Relaxed surfaces of LaCuGe (P-6m2)

Miller indices refer to the conventional cell with roughly a = 4.3 Å, c = 4.2 Å. A slab's termination, or an adsorbate's site, needn't be the most stable one. Unless it was free, the lattice is the bulk crystal's, which may come from another functional.

A (10-11) slab (3 Cu, 3 Ge and 3 La atoms), relaxed in RPBE with the first 5 atoms held:
9
Lattice="4.3053 0 0 2.1527 5.6818 0 0 0 22.2047" pbc="T T F"
Cu 2.153 0.689 6.826
La 4.305 3.12 7.191
Ge 2.153 5.486 7.313
Cu 2.153 4.037 9.383
La 2.153 0.788 9.852
Ge 4.305 3.154 10.324
Cu 4.305 1.39 12.201
La 2.153 3.864 12.669
Ge 2.153 0.453 12.943

A (10-11) slab (3 Cu, 3 Ge and 3 La atoms), relaxed in RPBE with the first 5 atoms held:
9
Lattice="4.3053 0 0 2.1527 5.6818 0 0 0 22.2047" pbc="T T F"
Ge 2.153 0.5 6.76
La 2.153 3.901 7.037
Cu 4.305 1.435 7.514
Ge 4.305 3.222 9.383
La 2.153 0.788 9.852
Cu 2.153 4.017 10.347
Ge 2.153 5.486 12.394
La 4.305 3.111 12.518
Cu 2.153 0.683 12.882

A (10-11) slab with C added as an adsorbate (1 C, 6 Cu, 6 Ge and 6 La atoms), relaxed in RPBE with the first 10 atoms held:
19
Lattice="2.1527 5.6818 0 -6.458 5.6818 0 0 0 22.2047" pbc="T T F"
Ge -4.305 6.182 6.76
Ge 0 6.182 6.76
La -2.153 3.901 7.037
La -4.305 9.583 7.037
Cu 0 1.435 7.514
Cu -2.153 7.117 7.514
Ge 0 3.222 9.383
Ge -2.153 8.903 9.383
La -4.305 6.47 9.852
La 0 6.47 9.852
Cu -2.151 4.09 10.272
Cu -4.306 9.541 10.45
Ge -2.169 5.698 12.241
C -4.331 8.855 12.439
Ge -4.213 11.072 12.469
La -0.205 3.009 12.569
La -1.969 8.879 12.629
Cu -4.283 6.784 12.836
Cu 0.033 6.149 12.954

A (10-11) slab with C added as an adsorbate (1 C, 6 Cu, 6 Ge and 6 La atoms), relaxed in RPBE with the first 10 atoms held:
19
Lattice="2.1527 5.6818 0 -6.458 5.6818 0 0 0 22.2047" pbc="T T F"
Cu -4.305 6.37 6.826
Cu 0 6.37 6.826
La 0 3.12 7.191
La -2.153 8.802 7.191
Ge -2.153 5.486 7.313
Ge -4.305 11.167 7.313
Cu -2.153 4.037 9.383
Cu -4.305 9.719 9.383
La -4.305 6.47 9.852
La 0 6.47 9.852
Ge -0.024 3.104 10.27
Ge -2.121 8.9 10.322
Cu -0.166 1.442 12.199
Cu -2.421 7.446 12.256
C 0.379 5.684 12.365
La -1.937 4.426 12.554
La -4.381 9.665 12.674
Ge -4.435 6.276 12.992
Ge -0.276 7.188 13.36

A (10-11) slab (6 Cu, 6 Ge and 6 La atoms), relaxed in RPBE with the first 10 atoms held:
18
Lattice="2.1527 5.6818 0 -6.458 5.6818 0 0 0 22.2047" pbc="T T F"
Ge -4.305 6.182 6.76
Ge 0 6.182 6.76
La -2.153 3.901 7.037
La -4.305 9.583 7.037
Cu 0 1.435 7.514
Cu -2.153 7.117 7.514
Ge 0 3.222 9.383
Ge -2.153 8.903 9.383
La -4.305 6.47 9.852
La 0 6.47 9.852
Cu -2.152 4.016 10.349
Cu -4.305 9.698 10.348
Ge -2.153 5.484 12.397
Ge -4.304 11.169 12.395
La 0.001 3.113 12.522
La -2.153 8.795 12.522
Cu -4.305 6.367 12.88
Cu 0 6.363 12.883
